Relaxed surfaces of MgNi2Pt9 (P4/mmm)

Miller indices refer to the conventional cell with roughly a = 3.9 Å, c = 11.8 Å. A slab's termination, or an adsorbate's site, needn't be the most stable one. Unless it was free, the lattice is the bulk crystal's, which may come from another functional.

A (113) slab (4 Mg, 8 Ni and 36 Pt atoms), relaxed in RPBE:
48
Lattice="5.5536 0 0 -2.7768 14.4566 0 0 0 21.2004" pbc="T T F"
Mg 2.777 11.25 7.012
Pt 0 1.631 7.237
Pt -1.358 8.757 7.185
Pt 1.358 8.757 7.185
Pt 0 11.217 7.172
Pt -1.385 13.751 7.23
Pt 1.385 13.751 7.23
Ni 2.777 1.672 7.288
Pt 1.399 4.03 7.261
Pt 4.155 4.03 7.261
Ni 0 6.37 7.278
Pt 2.777 6.385 7.263
Ni 0 0.053 9.447
Mg 0 9.639 9.424
Pt 2.777 9.656 9.428
Pt -1.396 12.103 9.44
Pt 1.396 12.103 9.44
Pt 2.777 0.028 9.498
Pt 1.384 2.43 9.505
Pt 4.169 2.43 9.505
Pt 0 4.82 9.537
Ni 2.777 4.8 9.476
Pt 1.391 7.192 9.513
Pt 4.163 7.192 9.513
Pt 1.384 0.826 11.695
Pt 4.169 0.826 11.695
Pt 2.777 3.227 11.703
Pt -1.386 10.52 11.687
Pt 1.386 10.52 11.687
Ni 0 12.913 11.724
Pt 2.777 12.892 11.664
Ni 0 3.202 11.754
Pt 1.381 5.61 11.76
Pt 4.172 5.61 11.76
Pt 0 8.056 11.773
Mg 2.777 8.074 11.776
Ni 2.777 1.584 13.912
Pt 0 11.327 13.938
Ni 2.777 11.343 13.922
Pt -1.378 13.682 13.94
Pt 1.378 13.682 13.94
Pt 0 1.624 13.964
Pt 1.392 3.961 13.971
Pt 4.162 3.961 13.971
Pt 2.777 6.496 14.029
Pt -1.419 8.955 14.016
Pt 1.419 8.955 14.016
Mg 0 6.462 14.189

A (113) slab with O added as an adsorbate (8 Mg, 16 Ni, 1 O and 72 Pt atoms), relaxed in RPBE with the first 48 atoms held:
97
Lattice="11.1072 0 0 -2.7768 14.4566 0 0 0 21.2004" pbc="T T F"
Mg 2.777 11.25 5.762
Mg 8.33 11.25 5.762
Pt -1.358 8.757 5.935
Pt 1.358 8.757 5.935
Pt 4.196 8.757 5.935
Pt 6.911 8.757 5.935
Pt 0 11.217 5.922
Pt 5.554 11.217 5.922
Pt 0 1.631 5.987
Pt 5.554 1.631 5.987
Ni 2.777 1.672 6.038
Ni 8.33 1.672 6.038
Pt 1.399 4.03 6.011
Pt 4.155 4.03 6.011
Pt 6.952 4.03 6.011
Pt 9.709 4.03 6.011
Ni 0 6.37 6.028
Pt 2.777 6.385 6.013
Ni 5.554 6.37 6.028
Pt 8.33 6.385 6.013
Pt -1.385 13.751 5.98
Pt 1.385 13.751 5.98
Pt 4.169 13.751 5.98
Pt 6.939 13.751 5.98
Pt 2.777 0.028 8.248
Pt 8.33 0.028 8.248
Ni 0 0.053 8.197
Ni 5.554 0.053 8.197
Ni 2.777 4.8 8.226
Ni 8.33 4.8 8.226
Mg 0 9.639 8.174
Mg 5.554 9.639 8.174
Pt 2.777 9.656 8.178
Pt 8.33 9.656 8.178
Pt -1.396 12.103 8.19
Pt 1.396 12.103 8.19
Pt 4.158 12.103 8.19
Pt 6.949 12.103 8.19
Pt 1.384 2.43 8.255
Pt 4.169 2.43 8.255
Pt 6.938 2.43 8.255
Pt 9.723 2.43 8.255
Pt 0 4.82 8.287
Pt 5.554 4.82 8.287
Pt 1.391 7.192 8.263
Pt 4.163 7.192 8.263
Pt 6.945 7.192 8.263
Pt 9.716 7.192 8.263
Pt 1.389 0.829 10.441
Pt 4.173 0.825 10.442
Pt 6.939 0.827 10.441
Pt 9.726 0.826 10.443
Pt 2.779 3.231 10.447
Pt 8.331 3.232 10.446
Pt 1.386 10.519 10.432
Pt 4.172 10.524 10.432
Pt 6.941 10.521 10.433
Pt 2.78 12.893 10.409
Pt 8.336 12.891 10.407
Ni 0.007 3.201 10.494
Ni 5.556 3.206 10.498
Pt 1.376 5.614 10.521
Pt 4.178 5.607 10.503
Pt 6.945 5.632 10.536
Pt 9.728 5.611 10.52
Pt 0.001 8.057 10.542
Mg 2.781 8.072 10.518
Pt 5.555 8.057 10.519
Mg 8.337 8.069 10.55
Pt -1.392 10.502 10.469
Ni 0.003 12.909 10.469
Ni 5.559 12.915 10.473
Pt 0.016 1.607 12.716
Ni 2.79 1.577 12.662
Pt 5.557 1.622 12.709
Ni 8.32 1.569 12.66
Pt 1.398 3.942 12.72
Pt 6.929 3.94 12.716
Pt 9.727 3.909 12.702
Pt 4.159 3.959 12.719
Pt 1.467 8.98 12.746
Pt 5.547 11.337 12.689
Pt 0.018 11.352 12.689
Ni 2.792 11.357 12.67
Ni 8.334 11.369 12.665
Pt -1.369 13.689 12.687
Pt 1.386 13.677 12.685
Pt 4.18 13.684 12.687
Pt 6.94 13.682 12.686
Pt 8.266 6.386 12.817
Pt 2.797 6.5 12.776
Pt -1.394 9.048 12.815
Pt 4.145 8.958 12.765
Pt 6.944 8.974 12.751
Mg 5.543 6.463 12.939
Mg 0.072 6.403 13.05
O 9.664 7.352 13.962

A (113) slab with O added as an adsorbate (8 Mg, 16 Ni, 1 O and 72 Pt atoms, net moment 0.5 μB), relaxed in RPBE with the first 48 atoms held:
97
Lattice="11.1072 0 0 -2.7768 14.4566 0 0 0 21.2004" pbc="T T F"
Mg 2.777 11.25 5.762
Mg 8.33 11.25 5.762
Pt -1.358 8.757 5.935
Pt 1.358 8.757 5.935
Pt 4.196 8.757 5.935
Pt 6.911 8.757 5.935
Pt 0 11.217 5.922
Pt 5.554 11.217 5.922
Pt 0 1.631 5.987
Pt 5.554 1.631 5.987
Ni 2.777 1.672 6.038
Ni 8.33 1.672 6.038
Pt 1.399 4.03 6.011
Pt 4.155 4.03 6.011
Pt 6.952 4.03 6.011
Pt 9.709 4.03 6.011
Ni 0 6.37 6.028
Pt 2.777 6.385 6.013
Ni 5.554 6.37 6.028
Pt 8.33 6.385 6.013
Pt -1.385 13.751 5.98
Pt 1.385 13.751 5.98
Pt 4.169 13.751 5.98
Pt 6.939 13.751 5.98
Pt 2.777 0.028 8.248
Pt 8.33 0.028 8.248
Ni 0 0.053 8.197
Ni 5.554 0.053 8.197
Ni 2.777 4.8 8.226
Ni 8.33 4.8 8.226
Mg 0 9.639 8.174
Mg 5.554 9.639 8.174
Pt 2.777 9.656 8.178
Pt 8.33 9.656 8.178
Pt -1.396 12.103 8.19
Pt 1.396 12.103 8.19
Pt 4.158 12.103 8.19
Pt 6.949 12.103 8.19
Pt 1.384 2.43 8.255
Pt 4.169 2.43 8.255
Pt 6.938 2.43 8.255
Pt 9.723 2.43 8.255
Pt 0 4.82 8.287
Pt 5.554 4.82 8.287
Pt 1.391 7.192 8.263
Pt 4.163 7.192 8.263
Pt 6.945 7.192 8.263
Pt 9.716 7.192 8.263
Pt 1.384 0.834 10.443
Pt 4.174 0.823 10.443
Pt 6.934 0.824 10.443
Pt 9.721 0.834 10.442
Pt 2.777 3.229 10.449
Pt 8.331 3.235 10.447
Pt -1.386 10.523 10.427
Pt 1.381 10.522 10.44
Pt 4.173 10.522 10.439
Pt 6.94 10.522 10.428
Pt 2.777 12.87 10.449
Pt 8.329 12.902 10.411
Ni -0.004 3.212 10.501
Ni 5.557 3.205 10.498
Pt 1.38 5.609 10.507
Pt 4.173 5.607 10.508
Pt 6.934 5.619 10.503
Pt 9.727 5.621 10.504
Mg 8.33 8.076 10.51
Ni 0.002 12.922 10.467
Ni 5.554 12.921 10.469
Pt 0.019 8.053 10.555
Mg 2.776 8.077 10.552
Pt 5.533 8.053 10.555
Pt -0.007 1.644 12.713
Ni 2.773 1.599 12.665
Pt 5.556 1.635 12.714
Ni 8.328 1.604 12.662
Pt 1.388 3.959 12.722
Pt 4.163 3.954 12.72
Pt 6.944 3.974 12.718
Pt 9.709 3.977 12.72
Pt -1.438 8.96 12.749
Pt 6.991 8.96 12.749
Pt -0.064 11.376 12.67
Pt 5.611 11.373 12.67
Ni 8.329 11.353 12.668
Pt -1.392 13.72 12.694
Pt 1.367 13.705 12.694
Pt 4.183 13.704 12.694
Pt 6.937 13.719 12.695
Pt 2.777 6.439 12.781
Pt 8.328 6.498 12.773
Pt 1.342 8.936 12.796
Pt 4.213 8.934 12.797
Ni 2.774 11.386 12.781
Mg -0.002 6.462 12.943
Mg 5.553 6.459 12.943
O 2.778 9.896 13.921

A (113) slab with OH added as an adsorbate (1 H, 8 Mg, 16 Ni, 1 O and 72 Pt atoms, net moment 0.1 μB), relaxed in RPBE with the first 48 atoms held:
98
Lattice="11.1072 0 0 -2.7768 14.4566 0 0 0 21.2004" pbc="T T F"
Mg 2.777 11.25 5.762
Mg 8.33 11.25 5.762
Pt -1.358 8.757 5.935
Pt 1.358 8.757 5.935
Pt 4.196 8.757 5.935
Pt 6.911 8.757 5.935
Pt 0 11.217 5.922
Pt 5.554 11.217 5.922
Pt 0 1.631 5.987
Pt 5.554 1.631 5.987
Ni 2.777 1.672 6.038
Ni 8.33 1.672 6.038
Pt 1.399 4.03 6.011
Pt 4.155 4.03 6.011
Pt 6.952 4.03 6.011
Pt 9.709 4.03 6.011
Ni 0 6.37 6.028
Pt 2.777 6.385 6.013
Ni 5.554 6.37 6.028
Pt 8.33 6.385 6.013
Pt -1.385 13.751 5.98
Pt 1.385 13.751 5.98
Pt 4.169 13.751 5.98
Pt 6.939 13.751 5.98
Pt 2.777 0.028 8.248
Pt 8.33 0.028 8.248
Ni 0 0.053 8.197
Ni 5.554 0.053 8.197
Ni 2.777 4.8 8.226
Ni 8.33 4.8 8.226
Mg 0 9.639 8.174
Mg 5.554 9.639 8.174
Pt 2.777 9.656 8.178
Pt 8.33 9.656 8.178
Pt -1.396 12.103 8.19
Pt 1.396 12.103 8.19
Pt 4.158 12.103 8.19
Pt 6.949 12.103 8.19
Pt 1.384 2.43 8.255
Pt 4.169 2.43 8.255
Pt 6.938 2.43 8.255
Pt 9.723 2.43 8.255
Pt 0 4.82 8.287
Pt 5.554 4.82 8.287
Pt 1.391 7.192 8.263
Pt 4.163 7.192 8.263
Pt 6.945 7.192 8.263
Pt 9.716 7.192 8.263
Pt 1.384 0.832 10.443
Pt 4.168 0.829 10.442
Pt 6.934 0.829 10.442
Pt 9.721 0.831 10.443
Pt 2.773 3.232 10.449
Pt 8.324 3.236 10.443
Pt 1.381 10.522 10.43
Pt 4.165 10.525 10.432
Pt 6.931 10.528 10.432
Pt 2.776 12.896 10.41
Pt 8.331 12.899 10.407
Ni 0.001 3.204 10.495
Ni 5.548 3.208 10.498
Pt 1.374 5.614 10.517
Pt 4.168 5.607 10.503
Pt 6.937 5.641 10.541
Pt 9.731 5.611 10.516
Pt -0.002 8.051 10.535
Mg 2.775 8.075 10.518
Pt 5.543 8.063 10.516
Mg 8.33 8.074 10.531
Pt -1.402 10.508 10.468
Ni -0.002 12.915 10.469
Ni 5.553 12.918 10.475
Pt 0.001 1.617 12.717
Ni 2.774 1.587 12.661
Pt 5.54 1.624 12.712
Ni 8.313 1.576 12.66
Pt 6.919 3.931 12.717
Pt 9.707 3.922 12.695
Pt 1.381 3.955 12.72
Pt 4.145 3.965 12.722
Pt 1.44 8.981 12.739
Pt 6.933 8.973 12.75
Pt 5.534 11.34 12.692
Pt 0.022 11.365 12.688
Ni 2.779 11.36 12.673
Ni 8.306 11.386 12.662
Pt -1.381 13.696 12.689
Pt 1.377 13.691 12.689
Pt 4.17 13.691 12.691
Pt 6.926 13.689 12.688
Pt 8.227 6.437 12.768
Pt 2.77 6.505 12.776
Pt 4.128 8.963 12.766
Pt -1.436 9.062 12.754
Mg 5.517 6.465 12.937
Mg 0.03 6.422 13.049
O -1.35 7.259 14.254
H 9.419 7.438 15.144

A (113) slab with OH added as an adsorbate (1 H, 8 Mg, 16 Ni, 1 O and 72 Pt atoms, net moment 0.1 μB), relaxed in RPBE with the first 48 atoms held:
98
Lattice="11.1072 0 0 -2.7768 14.4566 0 0 0 21.2004" pbc="T T F"
Mg 2.777 11.25 5.762
Mg 8.33 11.25 5.762
Pt -1.358 8.757 5.935
Pt 1.358 8.757 5.935
Pt 4.196 8.757 5.935
Pt 6.911 8.757 5.935
Pt 0 11.217 5.922
Pt 5.554 11.217 5.922
Pt 0 1.631 5.987
Pt 5.554 1.631 5.987
Ni 2.777 1.672 6.038
Ni 8.33 1.672 6.038
Pt 1.399 4.03 6.011
Pt 4.155 4.03 6.011
Pt 6.952 4.03 6.011
Pt 9.709 4.03 6.011
Ni 0 6.37 6.028
Pt 2.777 6.385 6.013
Ni 5.554 6.37 6.028
Pt 8.33 6.385 6.013
Pt -1.385 13.751 5.98
Pt 1.385 13.751 5.98
Pt 4.169 13.751 5.98
Pt 6.939 13.751 5.98
Pt 2.777 0.028 8.248
Pt 8.33 0.028 8.248
Ni 0 0.053 8.197
Ni 5.554 0.053 8.197
Ni 2.777 4.8 8.226
Ni 8.33 4.8 8.226
Mg 0 9.639 8.174
Mg 5.554 9.639 8.174
Pt 2.777 9.656 8.178
Pt 8.33 9.656 8.178
Pt -1.396 12.103 8.19
Pt 1.396 12.103 8.19
Pt 4.158 12.103 8.19
Pt 6.949 12.103 8.19
Pt 1.384 2.43 8.255
Pt 4.169 2.43 8.255
Pt 6.938 2.43 8.255
Pt 9.723 2.43 8.255
Pt 0 4.82 8.287
Pt 5.554 4.82 8.287
Pt 1.391 7.192 8.263
Pt 4.163 7.192 8.263
Pt 6.945 7.192 8.263
Pt 9.716 7.192 8.263
Pt 1.379 0.826 10.442
Pt 4.166 0.828 10.444
Pt 6.939 0.829 10.442
Pt 9.721 0.824 10.442
Pt 2.766 3.236 10.436
Pt 8.33 3.232 10.447
Pt -1.389 10.519 10.433
Pt 1.382 10.527 10.433
Pt 4.167 10.531 10.419
Pt 6.937 10.517 10.432
Pt 2.774 12.902 10.408
Pt 8.33 12.891 10.412
Ni -0.005 3.208 10.496
Ni 5.557 3.198 10.49
Pt 4.18 5.608 10.515
Pt 6.926 5.612 10.521
Pt 9.73 5.608 10.506
Pt 5.55 8.042 10.539
Pt -0.008 8.065 10.522
Mg 2.773 8.068 10.536
Mg 8.327 8.071 10.522
Ni -0.002 12.913 10.475
Ni 5.556 12.915 10.471
Pt 1.399 5.66 10.561
Pt -0.019 1.614 12.713
Ni 2.756 1.564 12.659
Pt 5.563 1.602 12.716
Ni 8.328 1.582 12.662
Pt 1.363 3.925 12.708
Pt 4.152 3.889 12.675
Pt 6.929 3.956 12.715
Pt 9.7 3.964 12.721
Pt 4.105 9.05 12.711
Pt -0.019 11.326 12.691
Pt 5.563 11.341 12.686
Ni 8.327 11.341 12.671
Ni 2.759 11.372 12.666
Pt -1.385 13.678 12.689
Pt 1.371 13.679 12.69
Pt 4.175 13.684 12.687
Pt 6.93 13.677 12.69
Pt 2.739 6.421 12.805
Pt 8.321 6.493 12.779
Pt -1.433 8.952 12.769
Pt 1.398 8.976 12.762
Pt 6.967 8.954 12.755
Mg -0.012 6.467 12.937
Mg 5.566 6.46 13.163
O 4.086 6.634 14.52
H 3.856 7.412 15.053
